Relaxed structures: In0.75Ga0.25As0.4375P0.5625/Al0.1875Ga0.8125As on GaAs(001)

Each layer is strained to the substrate's lattice, and an alloy is one quasirandom cell.

A superlattice of the two layers (Al4As35Ga26In18P13), relaxed in r2SCAN:
96
Lattice="7.9917 0 0 0 7.9917 0 0 0 35.1989" pbc="T T T"
In 4.023 4.021 0.796
In 7.961 4.038 0.798
In 0.006 7.957 0.774
In 3.989 7.975 0.811
As 1.997 4.061 2.4
P 5.991 4.09 2.361
As 1.977 7.922 2.448
As 6.013 7.914 2.423
Ga 5.971 5.926 3.824
In 6.02 2.077 3.872
Ga 2.019 5.969 3.885
In 1.955 2.018 3.991
P 4.015 5.963 5.168
As 7.97 5.887 5.281
P 4.034 2.005 5.387
P 7.935 2.117 5.515
In 4.013 4.047 6.83
In 4.069 7.919 6.776
Ga 7.958 4.023 6.896
In 7.918 7.971 6.85
P 1.911 4.013 8.235
As 2.024 0.004 8.337
P 6.063 4.097 8.337
P 5.967 7.883 8.437
In 5.977 2.018 9.818
Ga 5.971 5.964 9.796
In 2.017 2.083 9.865
In 2.021 5.929 9.857
P 4.117 5.944 11.255
As 7.876 5.968 11.301
P 4.014 2.037 11.397
As 7.977 2.021 11.464
In 4.027 7.942 12.812
In 4.074 4.039 12.92
In 7.923 4.062 13.043
In 7.978 7.927 12.974
As 2.041 4.098 14.532
As 2.057 7.879 14.511
P 5.955 4.087 14.6
As 5.948 7.899 14.557
In 2.015 1.989 16.03
In 5.977 2.027 16.044
Ga 2.067 5.991 16.036
Ga 5.931 5.956 16.016
P 4.003 5.987 17.428
As 7.99 5.994 17.39
P 0.004 2 17.555
P 3.993 1.998 17.584
Al 7.989 0.012 18.82
Ga 0.006 3.99 18.83
Ga 3.994 4.023 18.814
Ga 4.002 7.958 18.81
As 2.005 4.01 20.238
As 5.99 4.009 20.231
As 2.001 7.974 20.224
As 5.994 7.976 20.231
Ga 2.01 1.993 21.63
Ga 5.984 1.997 21.631
Ga 1.999 5.996 21.655
Ga 5.994 5.993 21.654
As 0.002 1.996 23.042
As 3.997 1.997 23.059
As 0 5.994 23.067
As 3.997 5.994 23.066
Al 0 0.005 24.462
Ga 3.997 0.001 24.478
Al 0.001 3.991 24.46
Ga 3.996 3.995 24.476
As 1.994 0.001 25.882
As 5.999 0.001 25.882
As 1.995 3.995 25.879
As 5.998 3.995 25.88
Ga 2.001 2 27.294
Ga 5.991 2 27.294
Ga 2 5.992 27.297
Ga 5.992 5.993 27.298
As 0.001 1.998 28.705
As 3.995 1.998 28.705
As 0.001 5.996 28.713
As 3.995 5.995 28.716
Al 0.003 0.006 30.12
Ga 3.993 0.007 30.127
Ga -0.001 3.992 30.12
Ga 3.996 3.99 30.121
As 1.995 0.013 31.54
As 5.996 0.011 31.528
As 2 3.987 31.533
As 5.992 3.988 31.535
Ga 2.005 5.992 32.931
Ga 5.985 5.999 32.929
Ga 1.998 2.005 32.975
Ga 5.993 1.995 32.964
As 3.995 6 34.33
As 7.99 5.99 34.303
As 4 1.998 34.376
As 7.986 2.008 34.378
